Relaxed structures: P63/mmc SrAgP(10-10) on P-4m2 InGaP2(100) [zincblende (110)]

3 cells of SrAgP(10-10) on 5 of InGaP2(100), with [1-21-3] along [02-1]; the film is strained by +4.9% and −0.3% in the plane and −1.0% along its normal. The learned potential PET-MAD placed the film on the substrate, for up to three pairs of terminations. DFT then relaxed up to 6 Å on each side of the interface, with the rest of the substrate held and the rest of the film rigid, and the same atoms of each slab alone.

The interface (36 Ag, 30 Ga, 30 In, 96 P and 36 Sr atoms), relaxed in r2SCAN+rVV10:
228
Lattice="-7.9693 5.7092 0 -3.9847 -11.4185 0 0 0 60.48" pbc="T T F"
P -5.983 -7.467 6.948
P -9.967 -1.758 6.948
P -5.983 -1.758 6.948
P -1.998 -1.758 6.948
P -5.983 3.951 6.948
In -7.976 -6.113 7.514
In -3.991 -6.113 7.514
In -7.976 -0.404 7.514
In -3.991 -0.404 7.514
In -7.976 5.305 7.514
P -3.984 -9.884 9.087
Ga -5.975 -8.574 9.058
P -7.968 -4.175 9.087
P -3.984 -4.175 9.087
Ga -9.96 -2.865 9.058
Ga -5.975 -2.865 9.058
Ga -1.99 -2.865 9.058
P -7.968 1.534 9.087
P -3.984 1.534 9.087
Ga -5.975 2.845 9.058
P -5.978 -7.285 11.087
In -7.968 -5.722 11.119
In -3.984 -5.722 11.119
P -9.962 -1.576 11.087
P -5.978 -1.575 11.087
P -1.993 -1.575 11.087
In -7.968 -0.013 11.119
In -3.984 -0.013 11.119
P -5.978 4.134 11.087
In -7.968 5.697 11.119
P -3.985 -9.87 13.088
Ga -5.977 -8.564 13.088
P -7.969 -4.161 13.088
P -3.985 -4.161 13.088
Ga -9.962 -2.855 13.088
Ga -5.977 -2.855 13.088
Ga -1.992 -2.855 13.088
P -7.969 1.548 13.088
P -3.985 1.548 13.088
Ga -5.977 2.855 13.088
P -5.977 -7.257 15.081
In -7.969 -5.709 15.081
In -3.985 -5.709 15.081
P -9.962 -1.548 15.081
P -5.977 -1.548 15.081
P -1.992 -1.548 15.081
In -7.969 0 15.081
In -3.985 0 15.081
In 0 0 15.081
P -5.977 4.161 15.081
P -3.985 -9.87 17.073
Ga -5.977 -8.564 17.073
P -7.969 -4.161 17.073
P -3.985 -4.161 17.073
Ga -9.962 -2.855 17.073
Ga -5.977 -2.855 17.073
Ga -1.992 -2.855 17.073
P -7.969 1.548 17.073
P -3.985 1.548 17.073
Ga -5.977 2.855 17.073
P -5.977 -7.257 19.065
In -7.969 -5.709 19.065
In -3.985 -5.709 19.065
P -9.962 -1.548 19.065
P -5.977 -1.548 19.065
P -1.992 -1.548 19.065
In -7.969 0 19.065
In -3.985 0 19.065
In 0 0 19.065
P -5.977 4.161 19.065
P -3.985 -9.87 21.058
Ga -5.977 -8.564 21.058
P -7.969 -4.161 21.058
P -3.985 -4.161 21.058
Ga -9.962 -2.855 21.058
Ga -5.977 -2.855 21.058
Ga -1.992 -2.855 21.058
P -7.969 1.548 21.058
P -3.985 1.548 21.058
Ga -5.977 2.855 21.058
P -5.977 -7.257 23.05
In -7.969 -5.709 23.05
In -3.985 -5.709 23.05
P -9.962 -1.548 23.05
P -5.977 -1.548 23.05
P -1.992 -1.548 23.05
In -7.969 0 23.05
In -3.985 0 23.05
In 0 0 23.05
P -5.977 4.161 23.05
P -3.97 -9.84 24.993
Ga -5.975 -8.583 24.97
P -7.988 -4.119 25.031
Ga -2.029 -2.906 25.038
Ga -6.01 2.796 24.979
P -4.003 -4.216 25.113
Ga -9.95 -2.798 25.081
Ga -5.97 -2.839 25.076
P -7.987 1.479 25.132
P -3.992 1.515 25.098
P -5.987 -7.075 26.801
In -0.177 -0.091 26.875
P -6.045 4.223 26.878
In -8.025 -5.648 27.027
P -5.999 -1.646 27.147
P -2.097 -1.647 27.055
In -4.05 -0.041 27.14
In -3.885 -5.663 27.245
P -9.91 -1.569 27.158
In -7.932 0.008 27.273
Ga -6.197 -8.771 28.282
Ga -6.148 2.649 28.545
P -4.237 -9.788 28.672
Ga -9.998 -3.191 28.961
Ga -5.985 -3.107 29.101
P -7.966 -4.51 29.232
Ga -2.013 -2.813 29.158
P -4.123 1.699 29.193
P -3.896 -4.318 29.402
P -7.981 1.55 29.392
Ag -4.009 -0.353 30.505
Ag -4.114 -11.072 30.68
P -6.059 -1.763 31.032
P -1.879 -1.317 31.068
Ag -8.339 -2.365 31.17
P -10.605 -3.306 31.378
Sr -2.553 -6.11 31.72
Sr -6.346 0.913 32.114
Sr -5.77 -8.871 32.318
Sr -7.913 -5.267 32.372
Sr -3.902 -3.141 32.48
Sr -7.751 4.157 32.963
P -4.818 3.316 33.536
P -4.994 -6.024 33.555
Ag -6.876 -2.275 33.569
Ag -2.901 -0.369 33.554
Ag -10.804 -4.132 33.741
P -8.878 1.426 33.729
P -4.886 -1.285 34.842
P -0.913 0.605 34.831
Ag -6.873 -7.105 34.891
Ag -2.935 -5.241 34.873
P -8.684 -3.453 34.903
Ag -6.713 2.257 34.977
Sr -3.858 -8.062 36.141
Sr -9.833 -6.159 36.141
Sr -5.848 -4.255 36.141
Sr -1.864 -2.353 36.141
Sr -7.842 -0.45 36.141
Sr -3.858 1.453 36.141
P -6.844 -7.111 37.408
P -2.859 -5.208 37.408
Ag -8.838 -3.304 37.397
Ag -4.854 -1.401 37.397
Ag -0.869 0.502 37.397
P -6.844 2.404 37.408
P -10.83 -4.255 38.642
P -6.845 -2.352 38.642
P -2.861 -0.449 38.642
Ag -4.853 -6.158 38.654
Ag -8.837 1.455 38.654
Ag -4.853 3.358 38.654
Sr -5.85 -9.014 39.909
Sr -7.841 -5.207 39.909
Sr -3.856 -3.304 39.909
Sr -9.835 -1.401 39.909
Sr -5.85 0.502 39.909
Sr -7.841 4.308 39.909
P -4.851 -6.16 41.176
Ag -10.831 -4.255 41.165
Ag -6.846 -2.352 41.165
Ag -2.862 -0.449 41.165
P -8.836 1.453 41.176
P -4.851 3.356 41.176
Ag -6.845 -7.109 42.422
Ag -2.86 -5.206 42.422
P -8.838 -3.304 42.41
P -4.853 -1.401 42.41
P -0.868 0.502 42.41
Ag -6.845 2.406 42.422
Sr -3.858 -8.062 43.677
Sr -9.833 -6.159 43.677
Sr -5.848 -4.255 43.677
Sr -1.864 -2.353 43.677
Sr -7.842 -0.45 43.677
Sr -3.858 1.453 43.677
P -6.844 -7.111 44.944
P -2.859 -5.208 44.944
Ag -8.838 -3.304 44.933
Ag -4.854 -1.401 44.933
Ag -0.869 0.502 44.933
P -6.844 2.404 44.944
Ag -4.853 -6.158 46.19
P -10.83 -4.255 46.178
P -6.845 -2.352 46.178
P -2.861 -0.449 46.178
Ag -8.837 1.455 46.19
Ag -4.853 3.358 46.19
Sr -5.85 -9.014 47.445
Sr -7.841 -5.207 47.445
Sr -3.856 -3.304 47.445
Sr -9.835 -1.401 47.445
Sr -5.85 0.502 47.445
Sr -7.841 4.308 47.445
P -4.854 -6.156 48.704
Ag -10.828 -4.256 48.708
Ag -6.843 -2.353 48.708
Ag -2.858 -0.45 48.708
P -8.838 1.456 48.704
P -4.854 3.359 48.704
Ag -6.847 -7.109 49.94
Ag -2.862 -5.206 49.94
Ag -6.847 2.406 49.94
P -8.836 -3.305 50.059
P -4.851 -1.402 50.059
P -0.867 0.501 50.059
Sr -3.889 -8.077 51.122
Sr -9.799 -6.145 51.123
Sr -5.814 -4.242 51.123
Sr -1.829 -2.339 51.123
Sr -7.873 -0.464 51.122
Sr -3.889 1.439 51.122
P -6.832 -7.123 52.452
P -2.847 -5.22 52.452
P -6.832 2.392 52.452
Ag -4.847 -6.16 53.392
Ag -8.831 1.452 53.392
Ag -4.847 3.355 53.392

The strained slab of P63/mmc SrAgP(10-10) alone (36 Ag, 36 P and 36 Sr atoms), relaxed in r2SCAN+rVV10:
108
Lattice="-7.9693 5.7092 0 -3.9847 -11.4185 0 0 0 38.4" pbc="T T F"
Ag -8.886 -3.235 7.609
Ag -4.901 -1.333 7.611
Ag -0.916 0.571 7.61
P -10.872 -4.2 8.544
P -6.896 -2.281 8.545
P -2.902 -0.397 8.545
Sr -5.87 -8.935 9.867
Sr -7.931 -5.157 9.862
Sr -3.943 -3.252 9.863
Sr -9.852 -1.321 9.865
Sr -5.872 0.58 9.866
Sr -7.931 4.358 9.861
P -4.904 -6.095 10.95
Ag -10.884 -4.189 11.049
P -8.888 1.517 10.952
P -4.902 3.418 10.95
Ag -6.899 -2.287 11.05
Ag -2.915 -0.382 11.05
Ag -6.897 -7.043 12.294
Ag -2.913 -5.142 12.294
P -8.89 -3.239 12.293
P -4.906 -1.336 12.293
P -0.921 0.569 12.293
Ag -6.896 2.472 12.294
Sr -3.911 -7.995 13.549
Sr -9.886 -6.091 13.549
Sr -5.902 -4.188 13.549
Sr -1.917 -2.285 13.549
Sr -7.896 -0.383 13.549
Sr -3.911 1.52 13.549
P -6.897 -7.044 14.816
P -2.912 -5.141 14.816
Ag -8.892 -3.237 14.804
Ag -4.907 -1.333 14.804
Ag -0.922 0.57 14.804
P -6.897 2.471 14.816
P -10.883 -4.188 16.05
P -6.899 -2.285 16.05
P -2.914 -0.382 16.05
Ag -4.906 -6.091 16.062
Ag -8.891 1.522 16.062
Ag -4.906 3.425 16.062
Sr -5.903 -8.946 17.317
Sr -7.894 -5.14 17.317
Sr -3.909 -3.237 17.317
Sr -9.888 -1.334 17.317
Sr -5.903 0.569 17.317
Sr -7.894 4.375 17.317
P -4.905 -6.092 18.584
Ag -10.884 -4.188 18.572
Ag -6.899 -2.285 18.572
Ag -2.915 -0.382 18.572
P -8.889 1.52 18.584
P -4.905 3.423 18.584
Ag -6.899 -7.042 19.83
Ag -2.914 -5.139 19.83
P -8.891 -3.237 19.818
P -4.906 -1.334 19.818
P -0.922 0.569 19.818
Ag -6.899 2.473 19.83
Sr -3.911 -7.995 21.085
Sr -9.886 -6.091 21.085
Sr -5.902 -4.188 21.085
Sr -1.917 -2.285 21.085
Sr -7.896 -0.383 21.085
Sr -3.911 1.52 21.085
Ag -8.892 -3.237 22.34
Ag -4.907 -1.333 22.34
Ag -0.922 0.57 22.34
P -6.897 -7.044 22.352
P -2.912 -5.141 22.352
P -6.897 2.471 22.352
Ag -4.906 -6.091 23.598
P -10.883 -4.188 23.586
P -6.899 -2.285 23.586
P -2.914 -0.382 23.586
Ag -8.891 1.522 23.598
Ag -4.906 3.425 23.598
Sr -5.903 -8.946 24.853
Sr -7.894 -5.14 24.853
Sr -3.909 -3.237 24.853
Sr -9.888 -1.334 24.853
Sr -5.903 0.569 24.853
Sr -7.894 4.375 24.853
P -4.907 -6.089 26.112
Ag -10.881 -4.189 26.116
Ag -6.896 -2.286 26.116
Ag -2.912 -0.383 26.116
P -8.892 1.523 26.112
P -4.907 3.426 26.112
Ag -6.901 -7.042 27.348
Ag -2.916 -5.139 27.348
Ag -6.901 2.473 27.348
P -8.89 -3.238 27.467
P -4.905 -1.335 27.467
P -0.92 0.568 27.467
Sr -3.942 -8.009 28.53
Sr -9.852 -6.078 28.531
Sr -5.867 -4.175 28.531
Sr -1.883 -2.272 28.531
Sr -7.926 -0.397 28.53
Sr -3.942 1.506 28.53
P -6.885 -7.056 29.859
P -2.9 -5.153 29.859
P -6.885 2.459 29.859
Ag -4.9 -6.093 30.8
Ag -8.885 1.519 30.8
Ag -4.9 3.422 30.8

The interface (36 Ag, 30 Ga, 30 In, 96 P and 36 Sr atoms), relaxed in r2SCAN+rVV10:
228
Lattice="-7.9693 5.7092 0 -3.9847 -11.4185 0 0 0 60.48" pbc="T T F"
P -3.989 -9.969 6.74
P -7.974 -4.26 6.74
P -3.989 -4.26 6.74
P -7.974 1.449 6.74
P -3.989 1.449 6.74
Ga -5.981 -8.921 7.434
Ga -9.965 -3.212 7.434
Ga -5.981 -3.212 7.434
Ga -1.996 -3.212 7.434
Ga -5.981 2.497 7.434
In -3.983 -11.402 8.877
In -7.968 -5.693 8.877
In -3.983 -5.693 8.877
In -7.968 0.016 8.877
In -3.983 0.016 8.877
P -5.977 -7.24 9.052
P -9.962 -1.53 9.052
P -5.977 -1.53 9.052
P -1.992 -1.53 9.052
P -5.977 4.179 9.052
P -3.983 -9.896 10.961
Ga -5.975 -8.581 11.025
P -7.968 -4.187 10.961
P -3.983 -4.187 10.961
Ga -9.959 -2.872 11.025
Ga -5.975 -2.872 11.025
Ga -1.99 -2.872 11.025
P -7.968 1.523 10.961
P -3.983 1.523 10.961
Ga -5.975 2.837 11.025
P -5.977 -7.257 12.984
In -7.969 -5.709 12.984
In -3.985 -5.709 12.984
P -9.962 -1.548 12.984
P -5.977 -1.548 12.984
P -1.992 -1.548 12.984
In -7.969 0 12.984
In -3.985 0 12.984
In 0 0 12.984
P -5.977 4.161 12.984
P -3.985 -9.87 14.976
Ga -5.977 -8.564 14.976
P -7.969 -4.161 14.976
P -3.985 -4.161 14.976
Ga -9.962 -2.855 14.976
Ga -5.977 -2.855 14.976
Ga -1.992 -2.855 14.976
P -7.969 1.548 14.976
P -3.985 1.548 14.976
Ga -5.977 2.855 14.976
P -5.977 -7.257 16.969
In -7.969 -5.709 16.969
In -3.985 -5.709 16.969
P -9.962 -1.548 16.969
P -5.977 -1.548 16.969
P -1.992 -1.548 16.969
In -7.969 0 16.969
In -3.985 0 16.969
In 0 0 16.969
P -5.977 4.161 16.969
P -3.985 -9.87 18.961
Ga -5.977 -8.564 18.961
P -7.969 -4.161 18.961
P -3.985 -4.161 18.961
Ga -9.962 -2.855 18.961
Ga -5.977 -2.855 18.961
Ga -1.992 -2.855 18.961
P -7.969 1.548 18.961
P -3.985 1.548 18.961
Ga -5.977 2.855 18.961
P -5.977 -7.257 20.953
In -7.969 -5.709 20.953
In -3.985 -5.709 20.953
P -9.962 -1.548 20.953
P -5.977 -1.548 20.953
P -1.992 -1.548 20.953
In -7.969 0 20.953
In -3.985 0 20.953
In 0 0 20.953
P -5.977 4.161 20.953
P -3.985 -9.87 22.945
Ga -5.977 -8.564 22.945
P -7.969 -4.161 22.945
P -3.985 -4.161 22.945
Ga -9.962 -2.855 22.945
Ga -5.977 -2.855 22.945
Ga -1.992 -2.855 22.945
P -7.969 1.548 22.945
P -3.985 1.548 22.945
Ga -5.977 2.855 22.945
P -1.98 -1.533 24.85
In -7.99 -0.05 24.892
In -3.983 -0.019 24.902
P -5.984 4.213 24.872
In -3.987 -11.363 24.969
P -5.992 -7.286 24.983
In -7.952 -5.67 25.001
In -4.005 -5.735 24.961
P -9.974 -1.593 24.982
P -5.978 -1.583 24.964
Ga -2.106 -2.931 26.731
Ga -5.982 2.866 26.786
P -8.011 1.577 26.851
P -3.965 1.638 26.85
P -3.937 -9.838 27.018
P -4.045 -4.242 27.013
Ga -6.018 -2.91 26.967
Ga -5.902 -8.484 27.085
P -8.001 -4.216 27.095
Ga -9.939 -2.796 27.093
In -4.168 -0.249 28.399
In -8.131 -0.251 28.514
P -2.1 -1.538 28.56
In -7.912 5.333 28.596
P -5.911 3.78 28.899
In -7.942 -5.981 28.998
P -6.113 -1.63 29.038
In -3.979 -5.715 29.133
P -5.897 -7.435 29.201
P -10.008 -1.659 29.223
Ag -6.192 -3.737 30.431
Ag -2.226 -2.679 30.65
Ag -10.375 -5.917 30.835
P -3.945 -4.192 31.405
P -8.221 -5.005 31.508
P -0.462 -1.277 31.772
Sr -5.59 -6.487 32.418
Sr -5.524 3.141 32.716
Sr -7.625 -2.35 32.803
Sr -3.335 -0.583 32.83
Sr -3.541 -9.953 32.975
Sr -9.373 1.213 32.96
P -6.495 -9.128 33.932
Ag -4.48 -3.626 33.889
P -6.412 0.349 33.9
Ag -8.414 -5.385 34.011
P -10.389 -1.573 34.041
Ag -8.424 4.191 34.204
P -6.476 -4.316 35.224
P -2.517 -2.52 35.228
Ag -4.529 -8.102 35.265
P -10.357 -6.321 35.279
Ag -8.382 -0.594 35.321
Ag -4.465 1.323 35.262
Sr -7.434 -7.24 36.521
Sr -3.45 -5.337 36.521
Sr -9.428 -3.435 36.521
Sr -5.444 -1.531 36.521
Sr -1.459 0.372 36.521
Sr -7.434 2.275 36.521
P -4.445 -8.193 37.789
Ag -10.424 -6.289 37.777
Ag -6.44 -4.386 37.777
Ag -2.455 -2.482 37.777
P -8.429 -0.581 37.789
P -4.445 1.323 37.789
Ag -6.439 -9.143 39.034
P -8.431 -5.337 39.022
P -4.447 -3.434 39.022
Ag -10.423 -1.53 39.034
Ag -6.439 0.373 39.034
P -8.431 4.178 39.022
Sr -5.442 -6.289 40.289
Sr -11.421 -4.386 40.289
Sr -7.436 -2.483 40.289
Sr -3.451 -0.58 40.289
Sr -9.427 1.323 40.289
Sr -5.442 3.227 40.289
Ag -8.432 -5.337 41.545
Ag -4.447 -3.434 41.545
Ag -8.432 4.178 41.545
P -6.437 -9.144 41.557
P -10.422 -1.532 41.557
P -6.437 0.371 41.557
Ag -4.446 -8.191 42.802
P -10.424 -6.289 42.79
P -6.439 -4.386 42.79
P -2.454 -2.483 42.79
Ag -8.431 -0.579 42.802
Ag -4.446 1.324 42.802
Sr -7.434 -7.24 44.057
Sr -3.45 -5.337 44.057
Sr -9.428 -3.435 44.058
Sr -5.444 -1.531 44.058
Sr -1.459 0.372 44.058
Sr -7.434 2.275 44.057
P -4.445 -8.193 45.325
Ag -10.424 -6.289 45.313
Ag -6.44 -4.386 45.313
Ag -2.455 -2.482 45.313
P -8.429 -0.581 45.325
P -4.445 1.323 45.325
Ag -6.439 -9.143 46.57
P -8.431 -5.337 46.559
P -4.447 -3.434 46.559
Ag -10.423 -1.53 46.57
Ag -6.439 0.373 46.57
P -8.431 4.178 46.559
Sr -5.442 -6.289 47.825
Sr -11.421 -4.386 47.826
Sr -7.436 -2.483 47.826
Sr -3.451 -0.58 47.826
Sr -9.427 1.323 47.825
Sr -5.442 3.227 47.825
P -6.44 -9.141 49.084
Ag -8.429 -5.338 49.088
Ag -4.444 -3.435 49.088
P -10.424 -1.529 49.084
P -6.44 0.374 49.084
Ag -8.429 4.177 49.088
Ag -4.448 -8.191 50.321
Ag -8.433 -0.579 50.321
Ag -4.448 1.324 50.321
P -10.422 -6.29 50.439
P -6.437 -4.387 50.439
P -2.453 -2.484 50.439
Sr -7.4 -7.227 51.503
Sr -3.415 -5.324 51.503
Sr -9.459 -3.449 51.502
Sr -5.474 -1.546 51.502
Sr -1.49 0.357 51.502
Sr -7.4 2.288 51.503
P -4.433 -8.205 52.832
P -8.418 -0.593 52.832
P -4.433 1.31 52.832
Ag -6.433 -9.145 53.772
Ag -10.417 -1.533 53.772
Ag -6.433 0.37 53.772
